Relaxed point defects in In4As3P (Pmm2)

Each is one defect in a periodic cell, named by the atoms that it adds and removes. Nearby atoms may have rearranged, and its site needn't be the most stable one. Unless it was free, the lattice is the bulk crystal's, which may come from another functional.

Li in place of one In atom (As18In23LiP6, charge -2), loosely relaxed in r2SCAN+rVV10:
48
Lattice="0 8.5309 -6.0316 0 8.5309 6.0316 12.7926 0 0" pbc="T T T"
As 2.101 8.551 -4.513
As 6.39 8.552 -4.503
As 10.68 8.555 -4.512
In 2.129 10.783 -3.066
In 10.653 10.786 -3.066
In 2.034 6.371 -3.011
In 6.386 6.362 -3.008
In 10.738 6.375 -3.011
In 6.387 10.74 -3.013
As 4.236 2.186 -1.509
As 8.544 2.19 -1.511
As 4.232 6.361 -1.506
As 8.541 6.364 -1.509
As 4.247 10.69 -1.483
As 8.53 10.694 -1.487
As 12.788 10.696 -1.506
As 4.244 14.915 -1.487
As 8.529 14.921 -1.484
As 12.782 14.924 -1.503
As 12.786 2.364 -1.407
As 12.782 6.198 -1.412
In 12.785 8.457 -0.109
In 4.241 0.028 -0.003
In 8.539 0.035 0
In 4.237 8.515 0.003
In 8.538 8.518 0
In 4.211 4.271 0.127
In 8.575 4.275 0.125
In 4.245 12.803 0.088
In 8.533 12.807 0.087
In 12.787 12.808 0.068
Li 12.778 4.289 0.193
P 2.065 4.268 1.455
P 6.391 4.276 1.503
P 10.719 4.275 1.457
As 2.093 8.526 1.521
As 6.39 8.529 1.529
As 10.68 8.529 1.52
P 2.121 12.802 1.522
P 6.389 12.808 1.521
P 10.657 12.807 1.521
In 2.121 6.288 2.962
In 6.388 6.341 3.022
In 10.649 6.294 2.967
In 2.037 10.704 3.026
In 6.389 10.719 3.02
In 10.745 10.705 3.022
In 12.787 8.633 5.927

Li in place of one In atom (As18In23LiP6), loosely relaxed in r2SCAN+rVV10:
48
Lattice="0 8.5309 -6.0316 0 8.5309 6.0316 12.7926 0 0" pbc="T T T"
In 8.532 8.553 -6.004
As 2.188 8.372 -4.507
As 6.361 8.492 -4.536
As 10.704 8.592 -4.547
In 2.112 10.582 -3.109
In 10.604 10.786 -3.06
In 2.09 6.265 -2.959
In 6.4 6.353 -2.997
In 10.752 6.448 -3.01
In 6.37 10.665 -3.025
As 12.778 10.795 -1.565
As 4.263 6.329 -1.466
As 8.568 6.397 -1.511
As 4.219 10.657 -1.52
As 8.508 10.675 -1.473
As 8.437 14.941 -1.46
As 8.563 2.217 -1.438
As 0.005 6.341 -1.42
As 0.465 2.727 -0.858
In 0.022 8.604 -0.141
In 0.103 0.189 -0.032
In 4.285 4.15 0.01
In 4.242 8.507 0.015
In 8.568 8.528 0.025
In 8.5 4.349 0.139
In 4.243 12.748 0.075
In 8.523 12.808 0.069
In 0.061 12.861 0.057
Li 12.555 4.821 0.44
P 1.953 3.851 1.084
P 6.34 4.222 1.52
P 10.573 4.321 1.547
As 6.413 8.481 1.515
As 2.077 8.562 1.536
P 2.142 12.738 1.548
P 6.397 12.809 1.509
P 10.709 12.891 1.501
As 10.753 8.547 1.562
In 1.931 6.197 2.755
In 6.498 10.687 2.929
In 10.509 10.795 2.889
In 6.321 6.299 3.01
In 10.557 6.328 3.053
In 2.163 10.716 3.153
As 4.096 6.226 4.396
As 12.754 6.466 4.524
As 4.413 10.591 4.478
In 4.242 8.412 5.928

Li in place of one In atom (As18In23LiP6, charge +2), loosely relaxed in r2SCAN+rVV10:
48
Lattice="0 8.5309 -6.0316 0 8.5309 6.0316 12.7926 0 0" pbc="T T T"
In 4.292 8.518 -6.004
As 10.774 8.562 -4.585
As 6.445 8.466 -4.451
As 2.191 8.506 -4.402
In 10.677 6.462 -3.098
In 10.859 10.736 -3.098
In 6.569 10.664 -2.993
In 2.39 10.786 -3.04
In 2.228 6.262 -2.891
In 6.394 6.303 -2.91
As 0.186 10.749 -1.551
As 8.731 10.725 -1.52
As 4.434 14.888 -1.455
As 8.725 14.866 -1.517
As 8.589 2.157 -1.446
As 12.781 2.374 -1.359
Li 10.662 4.268 -1.386
As 12.769 6.188 -1.363
As 8.59 6.379 -1.446
As 4.447 10.707 -1.44
As 4.278 6.266 -1.262
As 4.273 2.296 -1.249
In 0.18 8.542 -0.004
In 4.321 8.541 0.049
In 8.587 8.587 0.011
In 8.564 17.007 0.007
In 8.37 4.268 0.146
P 12.782 4.293 0.147
In 0.086 12.811 0.125
In 4.368 12.807 0.137
In 8.601 12.795 0.117
In 3.983 4.292 0.597
P 10.829 4.279 1.311
As 10.789 8.491 1.47
P 6.388 4.263 1.648
As 2.221 8.534 1.637
As 6.471 8.595 1.59
P 2.218 12.792 1.551
P 6.474 12.797 1.582
P 10.737 12.795 1.573
In 2.422 6.141 2.873
In 10.689 10.601 2.945
In 10.878 6.327 2.973
In 6.562 6.387 3.045
In 2.226 10.785 3.135
In 6.391 10.761 3.129
As 0.245 6.321 4.46
In 0.162 8.532 5.992

Li in place of one In atom (As18In23LiP6, charge +4), relaxed in r2SCAN+rVV10:
48
Lattice="0 8.5309 -6.0316 0 8.5309 6.0316 12.7926 0 0" pbc="T T T"
In 0.032 8.603 -5.975
In 4.375 8.465 -5.897
As 2.163 8.401 -4.455
As 6.543 8.492 -4.482
As 10.686 8.592 -4.522
In 10.662 6.457 -3.108
In 10.802 10.762 -3.085
In 6.459 6.339 -2.987
In 6.545 10.634 -2.998
In 2.157 6.214 -2.917
In 2.248 10.253 -2.672
As 8.601 2.201 -1.454
As 8.6 6.341 -1.451
As 8.689 10.771 -1.521
As 8.673 14.826 -1.51
As 4.307 2.057 -1.439
Li 10.685 4.309 -1.414
As 12.758 6.172 -1.357
As 4.297 6.45 -1.42
As 0.04 10.689 -1.437
As 4.439 10.698 -1.433
As 0.025 14.912 -1.419
As 4.43 14.873 -1.44
As 12.773 2.374 -1.342
In 4.748 4.248 -0.183
In 8.628 8.579 -0.086
P 0.042 4.289 0.148
In 0.042 8.467 0.053
In 4.404 8.575 0.143
In 4.347 12.787 0.147
In 8.489 4.266 0.197
In 0.073 12.792 0.173
In 8.59 12.792 0.151
P 10.902 4.28 1.326
As 10.71 8.492 1.526
P 2.214 12.784 1.538
As 2.18 8.637 1.565
As 6.573 8.563 1.552
P 6.459 12.798 1.569
P 10.725 12.799 1.583
P 6.455 4.26 1.658
In 10.789 6.321 2.961
In 6.536 6.414 3.031
In 10.688 10.627 2.953
In 6.472 10.721 3.036
In 2.156 10.817 3.11
In 2.23 6.788 3.358
In 8.596 8.493 5.94

Li in place of one In atom (As18In23LiP6, charge +1, atomic moments summing to 0.5 μB), relaxed in r2SCAN+rVV10:
48
Lattice="0 8.5309 -6.0316 0 8.5309 6.0316 12.7926 0 0" pbc="T T T"
In 4.279 8.507 -6.006
In 8.565 8.484 -5.999
As 10.79 8.566 -4.571
As 2.193 8.465 -4.383
As 6.433 8.478 -4.441
In 2.452 10.864 -3.249
In 10.703 6.454 -3.09
In 10.892 10.733 -3.057
In 6.547 10.671 -2.955
In 2.238 6.244 -2.886
In 6.371 6.309 -2.899
As 0.283 10.744 -1.607
As 4.398 10.691 -1.455
As 8.735 10.723 -1.508
As 4.379 14.895 -1.469
As 8.725 14.875 -1.503
As 8.587 2.16 -1.446
Li 10.664 4.266 -1.365
As 8.591 6.375 -1.45
As 12.789 2.366 -1.347
As 12.784 6.184 -1.338
As 4.276 2.302 -1.24
As 4.271 6.238 -1.227
In 4.289 8.547 0.049
In 0.187 8.572 -0.017
In 8.577 8.58 0.025
In 0.104 12.797 0.081
In 4.372 12.802 0.112
In 8.607 12.797 0.129
In 8.354 4.269 0.158
P 12.768 4.286 0.177
In 3.915 4.256 0.677
P 10.814 4.275 1.337
As 10.793 8.493 1.469
P 2.221 12.8 1.543
As 6.452 8.58 1.591
P 6.473 12.8 1.584
P 10.76 12.792 1.565
P 6.369 4.262 1.667
As 2.2 8.589 1.655
In 2.428 6.14 2.734
In 10.887 6.331 2.992
In 10.703 10.602 2.952
In 6.537 6.384 3.08
In 2.236 10.816 3.136
In 6.377 10.752 3.124
As 0.284 6.32 4.428
In 0.182 8.506 5.993

Li in place of one In atom (As18In23LiP6, charge +3, atomic moments summing to 0.5 μB), relaxed in r2SCAN+rVV10:
48
Lattice="0 8.5309 -6.0316 0 8.5309 6.0316 12.7926 0 0" pbc="T T T"
In 4.353 8.504 -5.968
As 2.182 8.425 -4.463
As 6.492 8.472 -4.456
As 10.724 8.572 -4.538
In 10.678 6.446 -3.096
In 10.825 10.754 -3.097
In 6.572 10.656 -3.003
In 2.212 6.247 -2.901
In 6.424 6.307 -2.939
In 2.321 10.449 -2.845
As 8.602 2.167 -1.451
As 8.6 6.356 -1.453
As 0.109 10.717 -1.5
As 8.716 10.74 -1.519
As 8.701 14.848 -1.517
As 0.086 14.891 -1.472
As 4.314 2.172 -1.372
As 12.786 2.381 -1.354
Li 10.689 4.271 -1.386
As 12.78 6.168 -1.363
As 4.46 10.704 -1.443
As 4.464 14.871 -1.441
As 4.298 6.331 -1.337
In 0.074 0.051 0.013
In 0.093 8.498 0.003
In 8.6 8.575 -0.039
In 8.575 17.009 -0.032
In 4.372 8.544 0.065
In 4.354 12.785 0.149
In 8.596 12.792 0.122
P 0.04 4.286 0.154
In 8.418 4.261 0.155
In 0.081 12.792 0.155
In 4.248 4.23 0.287
P 10.87 4.274 1.306
As 10.748 8.493 1.492
P 2.216 12.798 1.544
P 6.431 4.258 1.647
As 2.197 8.645 1.56
As 6.515 8.584 1.564
P 6.472 12.799 1.567
P 10.729 12.792 1.574
In 10.817 6.319 2.943
In 10.688 10.613 2.946
In 6.565 6.398 3.015
In 6.445 10.747 3.076
In 2.203 10.816 3.126
In 2.3 6.663 3.235

Li in place of one In atom (As18In23LiP6, charge -1, atomic moments summing to 0.5 μB), loosely relaxed in r2SCAN+rVV10:
48
Lattice="0 8.5309 -6.0316 0 8.5309 6.0316 12.7926 0 0" pbc="T T T"
In 4.156 8.61 -5.846
As 10.683 8.478 -4.535
As 6.424 8.645 -4.514
As 2.007 8.724 -4.404
In 2.059 6.425 -3.183
Li 2.203 10.879 -3.163
In 6.462 6.41 -3.147
In 10.669 6.303 -3.002
In 10.715 10.66 -2.992
In 6.248 10.694 -2.839
As 4.266 6.607 -1.733
As 0.176 10.692 -1.677
As 0.01 2.109 -1.491
As 8.504 2.188 -1.477
As 0.032 6.339 -1.462
As 8.494 6.321 -1.482
As 4.035 10.658 -1.49
As 8.522 10.687 -1.516
As 8.569 14.878 -1.504
As 4.292 15.001 -1.299
In 4.131 4.366 -0.563
In 12.781 8.612 -0.104
In 0.067 16.929 -0.065
In 8.534 8.517 -0.039
In 4.258 8.598 0.037
In 12.788 12.675 -0.001
In 12.574 4.212 0.075
In 4.261 12.73 0.058
In 8.549 12.769 0.082
In 8.209 4.257 0.181
P 10.464 4.22 1.53
As 2.087 8.471 1.501
As 6.42 8.464 1.512
As 10.671 8.539 1.505
P 2.103 12.794 1.493
P 6.408 12.791 1.497
P 10.688 12.784 1.501
P 5.782 4.275 1.73
P 3.397 4.212 1.781
In 2.104 10.684 2.929
In 6.448 10.671 2.927
In 2.37 6.292 2.959
In 10.706 6.328 2.969
In 10.654 10.729 3.014
In 6.344 6.377 3.126
As 0.11 6.252 4.419
As 4.28 10.561 4.406
In 8.536 8.527 6.005
